Relaxed point defects in Cu3AsTe4 (I-42m)

Each is one defect in a periodic cell, named by the atoms that it adds and removes. Nearby atoms may have rearranged, and its site needn't be the most stable one. Unless it was free, the lattice is the bulk crystal's, which may come from another functional.

One interstitial H atom (As4Cu12HTe16), relaxed in r2SCAN+rVV10 with the lattice free:
33
Lattice="5.9376 5.9376 0 0.0475 5.8901 11.8392 -0.076 -23.6745 -23.6203" pbc="T T T"
Cu -0.056 -20.695 -20.611
Cu 2.879 -17.76 -20.611
Te 4.348 -16.227 -19.225
Te 1.409 -19.225 -19.104
Cu 2.942 -14.82 -17.64
Te 1.544 -16.361 -16.131
Te 4.482 -13.422 -16.131
Cu 0.063 -14.833 -14.769
Cu 2.954 -11.942 -14.769
Te 4.435 -10.376 -13.461
Te 1.438 -13.317 -13.288
Cu 5.865 -11.806 -11.965
Cu -0.02 -11.859 -11.767
As 2.945 -8.886 -11.781
Te 1.398 -10.426 -10.2
Te 4.484 -7.34 -10.2
Te 4.029 -4.032 -7.79
Te 1.571 -7.512 -7.384
As -0.004 -5.937 -5.907
As 5.817 -5.821 -5.865
Cu 2.9 -2.903 -5.782
Te 1.586 -4.478 -4.314
Te 4.474 -1.59 -4.314
Cu 0.056 -3.044 -2.917
Cu 3.041 -0.059 -2.917
Te 1.462 -1.465 -1.551
Te 4.532 1.402 -1.489
As 2.992 2.942 0.077
Te 1.274 1.355 1.491
Te 4.579 4.66 1.491
Cu 0.074 -2.853 2.893
Cu 2.849 -0.077 2.893
H 3.091 2.843 3.091

One interstitial He atom (As8Cu24HeTe32), relaxed in r2SCAN+rVV10 with the lattice free:
65
Lattice="-11.9143 0.0063 -0.0006 5.9545 5.9534 11.8092 -0.0115 23.8273 23.6172" pbc="T T T"
Cu -5.967 0.011 0.012
Te -4.551 1.438 1.564
Te -10.495 1.461 1.556
Cu -2.986 2.989 5.909
Cu 2.966 2.994 5.922
As -0.011 5.962 5.909
Te -7.526 4.419 7.475
Te -1.565 4.412 7.465
Te -10.376 7.525 7.465
Te -4.417 7.529 7.475
Cu -2.988 5.968 8.856
Cu 2.956 5.964 8.861
Cu -0.011 8.942 8.867
Te -7.412 7.415 10.241
Te -1.429 7.381 10.258
Cu -6.001 6.004 11.782
As 2.961 8.949 11.823
As -2.987 8.952 11.808
Cu -5.969 11.929 11.82
Cu -0.006 11.916 11.82
Te -7.395 10.513 13.373
Te -1.438 10.503 13.374
Te -4.554 13.339 13.381
Te -10.507 13.355 13.373
Cu -5.971 8.957 14.764
Cu -0.008 8.955 14.765
Cu -2.996 11.922 14.771
Cu 2.956 11.919 14.765
Cu -6.004 14.886 14.805
Te -4.412 10.364 16.168
Te 1.54 10.37 16.17
Te -7.551 13.472 16.181
Te -1.573 13.484 16.161
Te -4.424 16.335 16.192
As -0.018 11.929 17.722
Cu -2.991 14.902 17.726
Cu 2.957 14.905 17.731
Te -7.526 16.324 19.281
Te -1.568 16.332 19.274
Te -10.376 19.441 19.273
Te -4.413 19.437 19.281
Cu -0.014 14.914 20.67
Cu -2.991 17.881 20.675
Cu 2.959 17.874 20.664
Te -4.545 16.456 22.069
Te 1.402 16.467 22.069
Te -7.38 19.291 22.053
Te -1.43 19.299 22.066
As -8.917 20.828 23.593
As -3.001 20.858 23.616
He 1.493 22.326 25.044
Te -7.388 22.424 25.19
Te -1.464 22.41 25.173
Cu 5.943 20.86 26.58
Cu -3.006 23.842 26.572
Cu -8.935 23.874 26.613
Te -4.413 22.282 27.977
Te -7.521 25.422 27.989
Te -1.58 25.399 27.962
As -5.971 23.841 29.526
As -0.026 23.844 29.533
Cu -5.977 26.818 32.473
Cu -0.015 26.819 32.473
Te -4.553 28.372 33.856
Te 1.392 28.376 33.878

One interstitial O atom (As8Cu24OTe32), relaxed in r2SCAN+rVV10 with the lattice free:
65
Lattice="0.0414 11.9149 -0.0622 5.9145 5.9168 11.7545 23.7174 -0.0398 23.4991" pbc="T T T"
Te 1.447 7.378 1.519
Te 1.409 1.451 1.552
Cu 2.938 5.914 2.933
Cu 2.96 11.897 2.889
Te 4.386 1.491 4.362
Cu 2.978 8.908 5.799
As 5.972 5.94 5.878
As 5.994 11.893 5.874
Te 4.426 4.387 7.413
Te 4.41 10.28 7.376
Cu 6.086 2.99 8.698
Cu 5.969 8.895 8.799
Te 7.395 4.539 10.207
Te 7.394 10.472 10.167
Cu 11.882 5.944 11.747
As 8.875 8.822 11.691
Cu 5.94 11.869 11.719
As 8.935 14.844 11.695
Cu 11.781 11.763 11.798
Te 10.419 4.534 13.282
Te 13.316 7.371 13.281
Te 10.35 10.333 13.291
Te 13.061 1.222 13.53
Cu 14.821 5.906 14.671
Cu 11.827 8.831 14.699
Cu 14.782 11.795 14.743
Cu 11.829 14.911 14.664
Te 10.336 13.382 16.023
Te 16.235 1.467 16.078
Te 13.387 4.381 16.092
Te 13.386 10.229 16.115
As 17.835 5.921 17.628
Cu 14.937 8.833 17.565
As 17.836 11.89 17.628
Cu 14.863 14.837 17.562
Te 13.554 7.435 19.141
Te 16.278 10.278 19.146
Te 16.278 4.334 19.164
Te 13.467 13.421 19.154
Cu 14.878 11.849 20.543
Cu 17.854 2.97 20.603
Cu 17.832 8.874 20.561
Cu 14.926 17.782 20.556
Te 19.224 10.533 21.868
Te 16.46 13.284 21.889
Te 19.243 4.561 22.006
Te 16.437 7.316 21.998
As 21.053 9.016 23.118
As 20.79 14.841 23.448
Cu 23.753 11.843 23.47
O 20.196 7.637 23.742
Te 22.253 4.547 25.031
Te 22.31 10.409 25.026
Cu 23.682 2.98 26.418
Cu 23.694 8.821 26.432
Te 22.25 13.361 27.738
Te 25.252 10.299 27.776
Te 25.233 4.362 27.87
Cu 26.72 14.824 29.332
Te 25.317 7.493 30.912
Te 25.329 13.402 30.922
Cu 26.705 5.906 32.299
Cu 26.744 11.814 32.286
Te 28.481 13.23 33.459
Te 28.262 7.314 33.71

One interstitial F atom (As8Cu24FTe32), relaxed in r2SCAN+rVV10 with the lattice free:
65
Lattice="-11.9163 0.0006 0.0065 5.9514 5.9514 11.7944 -0.014 23.8197 23.5888" pbc="T T T"
Te -4.567 1.448 1.519
Te -10.496 1.447 1.558
Cu -2.995 3.034 5.903
Te -7.544 4.4 7.438
Te -1.564 4.415 7.468
Cu -8.947 5.974 8.832
Cu -3.004 5.974 8.835
Cu 0.011 8.933 8.898
Te -7.397 7.394 10.237
Te -1.444 7.374 10.243
Cu -0.001 5.947 11.765
Cu 5.936 5.963 11.792
As -8.952 8.956 11.792
As -2.992 8.951 11.794
Te -7.401 10.529 13.334
Te -1.43 10.513 13.342
Te -4.544 13.328 13.313
Te -10.488 13.373 13.355
Cu -5.95 8.996 14.72
Cu -0.007 8.957 14.732
Cu -2.987 11.937 14.732
Cu -8.942 11.94 14.757
Te -4.403 10.39 16.141
Te 1.536 10.388 16.133
Te -1.556 13.479 16.133
Te -7.494 13.461 16.154
As -5.969 11.919 17.704
As -0.036 11.908 17.688
Cu -8.946 14.915 17.726
Cu -2.958 14.9 17.697
Te -4.411 13.503 19.245
Te 1.521 13.464 19.224
Te -1.577 16.332 19.262
Te -7.56 16.301 19.382
Cu -0.018 14.891 20.629
Cu -3.032 17.916 20.592
Cu 2.941 17.907 20.693
Te -4.532 16.476 22.036
Te 1.382 16.451 22.038
Te -7.385 19.328 22.036
Te -1.454 19.308 22
Cu -5.964 17.896 23.597
Cu -0.045 17.894 23.559
As -8.953 20.86 23.587
As -2.991 20.87 23.561
Te -7.38 22.411 25.129
Te -1.46 22.401 25.126
Cu 0.022 20.841 26.519
Cu -8.913 23.862 26.514
Cu -3.02 23.882 26.519
Cu -5.969 20.87 26.551
Te -4.449 22.318 27.948
Te 1.645 22.255 27.884
Te -7.519 25.409 27.935
Te -1.605 25.505 27.884
F -1.34 22.521 28.201
As -0.239 23.622 29.285
As -5.99 23.843 29.499
Cu 2.917 26.778 29.49
Te 1.447 25.307 30.94
Te -4.406 25.401 31.039
Cu -5.983 26.817 32.421
Cu 0.006 26.78 32.387
Te -4.563 28.367 33.826
Te 1.399 28.358 33.795

One interstitial C atom (As8CCu24Te32), relaxed in r2SCAN+rVV10 with the lattice free:
65
Lattice="-11.789 0.0138 0.0757 5.8132 6.0138 11.6774 -0.1764 24.135 23.4035" pbc="T T T"
Te -10.425 1.472 1.648
Te -4.229 1.335 1.757
Cu -5.848 2.869 2.955
Cu -8.88 3.097 5.85
As -5.99 6.009 5.896
Cu -3.097 3.23 6.005
Te -4.497 7.578 7.44
Te -7.466 4.421 7.474
Te -1.614 4.594 7.507
Te -10.265 7.547 7.508
Cu 2.934 5.96 8.828
Cu -3.094 6.088 8.927
Cu -0.033 8.861 8.885
Te -7.364 7.516 10.248
Te -1.465 7.404 10.348
As 2.822 9.023 11.682
As -3.035 9.045 11.759
Te -4.516 13.42 13.088
Te -7.445 10.71 13.165
Te -1.387 10.536 13.254
Te -10.484 13.57 13.287
Cu -5.873 9.309 14.508
Cu -2.891 12.114 14.531
Cu 2.804 12.053 14.586
Cu -5.895 14.918 14.55
Te 1.364 10.522 15.997
Te -4.361 10.637 15.991
Te -7.528 13.63 16.018
Te -1.577 13.675 16.025
Te -4.385 16.331 16.025
As -6.662 17.363 16.968
Cu 2.759 14.927 17.549
As -6.008 12.084 17.595
As -0.136 18.102 17.556
Cu -3.011 14.967 17.655
Te -1.73 16.591 19.123
Te -10.328 19.655 19.149
Te -7.57 16.293 19.234
Cu -3.363 18.147 20.271
Cu -0.204 15.099 20.47
Cu -8.907 18.042 20.481
Cu -0.135 21.022 20.465
Te -1.734 19.524 21.718
Te 1.292 16.624 21.799
Te -4.698 16.657 21.83
Te -7.401 19.529 21.857
Cu -0.232 18.1 23.207
Cu -6.044 18.083 23.436
As -8.97 21.108 23.419
Cu -0.183 24.12 23.419
As -3.081 21.126 23.455
Cu -5.958 24.127 23.631
Te -1.487 22.663 25.026
Te -7.522 22.686 25.052
Cu -6.014 21.177 26.394
Cu 2.675 24.095 26.361
Cu -2.685 24.156 26.814
Te -4.484 22.611 27.803
Te -7.664 25.692 27.776
Te -1.553 26.233 27.878
C -0.339 25.129 29.147
Te 1.051 25.795 30.528
Cu -0.259 27.23 32.208
Te -4.775 28.668 33.627
Te 1.185 28.713 33.647

One interstitial N atom (As8Cu24NTe32), relaxed in r2SCAN+rVV10 with the lattice free:
65
Lattice="-11.9113 -0.0411 -0.0583 5.9188 5.9121 -11.7617 0.0325 -23.7046 23.5114" pbc="T T T"
Te -1.448 4.457 -10.291
Te 4.46 4.464 -10.254
Cu -3.019 2.954 -5.951
As 0.043 0.022 -5.933
Te -1.495 -1.466 -4.374
Te 4.336 -1.528 -4.383
Te -4.443 1.541 -4.383
Te 1.51 1.588 -4.337
Cu -6.04 -2.922 -2.985
Cu 0.026 -2.915 -2.963
Cu -8.923 0.031 -3.01
Cu -2.98 0.039 -2.974
Te -4.538 -1.409 -1.605
Te 1.456 -1.382 -1.552
Te -1.323 -4.469 -1.493
As -3.009 -2.982 -0.029
As 2.958 -2.98 0.004
Te -1.449 -7.415 1.49
Te 4.517 -7.382 1.494
Te -4.57 -4.574 1.49
Te 1.444 -4.641 1.515
Cu -0.077 -3.11 2.796
Cu -3.019 -6.008 2.882
Cu -5.979 -3.011 2.894
Cu 2.994 -6.008 2.977
Te -4.455 -7.56 4.259
Te 1.512 -7.554 4.331
Te -7.522 -4.443 4.295
Te -1.621 -4.435 4.288
Cu -3.005 -8.909 5.845
As 0.002 -5.908 5.85
Cu -8.814 -8.785 5.853
N 1.465 -11.376 6.182
Te 4.308 -13.343 7.369
Te -4.439 -10.333 7.388
Te 1.766 -10.07 7.654
Cu 0.018 -14.762 8.759
Cu 5.875 -14.761 8.766
Cu -2.966 -11.855 8.753
Cu -8.784 -11.795 8.91
Te -4.507 -13.333 10.107
Te 1.462 -13.215 10.149
Te -1.434 -10.409 10.161
Cu -0.019 -17.779 11.69
Cu 5.935 -17.78 11.739
As -2.991 -14.854 11.73
Cu -5.886 -11.962 11.725
Cu 0.004 -11.835 11.714
As 2.946 -14.811 11.766
Te -4.56 -16.43 13.278
Te 1.379 -16.398 13.29
Cu -2.986 -17.863 14.633
Cu 2.945 -17.82 14.666
Cu -5.972 -14.88 14.68
Cu -0.048 -14.865 14.712
Te -4.436 -19.565 15.823
Te 1.512 -19.372 16.047
Te -7.584 -16.293 16.015
Te -1.636 -16.275 16.091
As -5.912 -17.99 17.351
Cu 2.99 -20.734 17.608
As 0.003 -17.76 17.61
Te -7.501 -19.339 19.095
Te -7.337 -22.249 21.901
Te -1.421 -22.241 21.969

One interstitial B atom (As8BCu24Te32), relaxed in r2SCAN+rVV10 with the lattice free:
65
Lattice="0.0024 11.8148 0.0644 6.0183 5.8456 -11.7051 -24.1152 0.1212 23.4503" pbc="T T T"
Te 4.496 10.406 -10.111
Te 4.797 16.294 -9.981
Cu 2.977 8.879 -5.993
Cu 2.998 14.731 -5.806
Te 1.661 7.344 -4.437
Te 1.508 13.343 -4.271
Te -1.575 10.14 -4.211
Te -1.595 16.179 -4.176
Cu 0.158 8.738 -3.004
Cu -3.034 5.95 -2.869
Cu -0.072 14.689 -2.828
Cu -3.042 11.392 -2.469
Te -1.282 7.225 -1.54
Te -1.512 13.162 -1.421
As -2.181 9.557 -0.589
As -3.038 2.967 0.025
B -4.006 8.963 -0.041
Te -4.7 7.513 1.394
Te -4.589 13.199 1.612
Te -7.479 16.312 1.65
Te -7.63 10.431 1.694
Cu -3.075 6.123 2.828
Cu -5.99 2.964 2.937
Cu -9.028 5.896 3.015
Cu -6.134 8.903 3.005
Cu -2.985 11.784 2.965
Cu -9.124 11.9 3.105
Te -4.481 4.514 4.237
Te -4.473 10.27 4.338
Te -7.632 7.46 4.431
Te -7.588 13.418 4.41
Te -10.446 10.288 4.538
Cu -9.064 2.988 5.894
As -6.071 5.908 5.933
As -12.083 5.976 5.9
As -6.037 11.814 5.904
As -12.096 11.842 5.956
Cu -9.054 8.787 6.091
Te -13.588 10.188 7.462
Te -10.54 13.411 7.502
Te -10.401 7.251 7.617
Cu -12.334 14.695 8.713
Cu -11.946 8.828 8.851
Te -13.578 7.428 10.221
Te -13.662 13.177 10.193
Te -11.13 4.406 10.308
Te -10.626 10.472 10.253
Cu -12.147 11.876 11.742
Cu -17.963 6.04 11.766
As -15.066 8.976 11.789
As -15.1 14.824 11.796
Cu -12.275 6.07 11.893
Cu -18.025 11.831 11.854
Te -16.627 7.477 13.336
Te -16.606 13.276 13.377
Cu -18.124 9.005 14.686
Cu -17.93 3.008 14.789
Te -19.659 7.519 16.021
Te -16.566 10.363 16.144
Te -19.679 13.493 16.054
Te -19.769 10.413 19.073
Cu -21.124 0.144 20.504
Cu -21.159 5.85 20.471
Te -22.732 4.537 21.95
Te -22.676 10.493 21.929

One interstitial Cl atom (As8ClCu24Te32), relaxed in r2SCAN+rVV10 with the lattice free:
65
Lattice="-11.8457 -0.0436 -0.0713 -5.831 5.9868 11.8147 0.2285 24.057 23.6888" pbc="T T T"
Cu -11.827 0.016 0.005
Te -10.329 1.453 1.495
Te -4.326 1.501 1.625
Cu -11.713 2.945 3.005
Te -4.334 4.395 4.393
Cu -8.808 3.002 5.898
As -5.8 5.991 5.974
Te -13.429 4.377 7.359
Te -7.449 4.47 7.49
Te -4.213 7.582 7.517
Cu -8.777 6.302 8.563
Cu -11.818 8.935 8.838
Cu -14.715 5.932 8.902
Cu -5.799 8.976 8.917
Te -10.742 4.994 9.579
Te -13.04 7.261 10.324
Te -7.263 7.416 10.283
As -2.849 8.998 11.789
As -8.739 9.067 11.805
Cu -11.792 11.862 11.769
Cu -5.773 12.005 11.939
Te -13.214 10.469 13.328
Te -10.299 13.13 13.449
Te -4.352 13.527 13.413
Te -7.116 10.5 13.456
Cu -11.713 8.998 14.748
Cu -11.588 14.916 14.724
Cu -2.82 12.063 14.8
Cu -8.633 11.887 14.882
Cu -5.677 15.099 14.875
Te -13.133 13.487 16.127
Te -7.285 13.606 16.138
Te -16.042 10.458 16.165
Cu -2.63 15.136 17.61
As -5.774 12.067 17.745
Cu -8.695 15.015 17.728
As -5.689 17.995 17.809
Te -16.059 13.798 19.01
Te -13.099 16.378 19.202
Te -7.344 16.439 19.347
Te -10.179 19.592 19.337
Te -4.133 19.579 19.308
Cu -14.543 17.907 20.59
Cu -5.808 20.949 20.628
Cu -8.752 18.027 20.717
Cu 0.095 21.083 20.805
Te -16.166 16.509 21.975
Te -10.26 16.568 22.133
Te -13.027 19.31 22.113
Te -7.162 19.418 22.116
As -3.6 20.096 22.986
As -8.655 21.044 23.65
Te -3.14 22.537 23.716
Cu -5.461 23.924 23.799
Te -7.029 22.509 25.259
Cl -12.584 22.836 25.527
Cu -14.375 24.039 26.635
Cu -8.513 24.096 26.554
Te -15.852 22.387 27.868
Te -9.928 22.562 27.983
Te -13.029 25.579 28.105
Te -7.15 25.613 28.053
As -17.416 23.972 29.48
Cu -14.589 26.942 29.571
Te -16.116 28.568 33.937
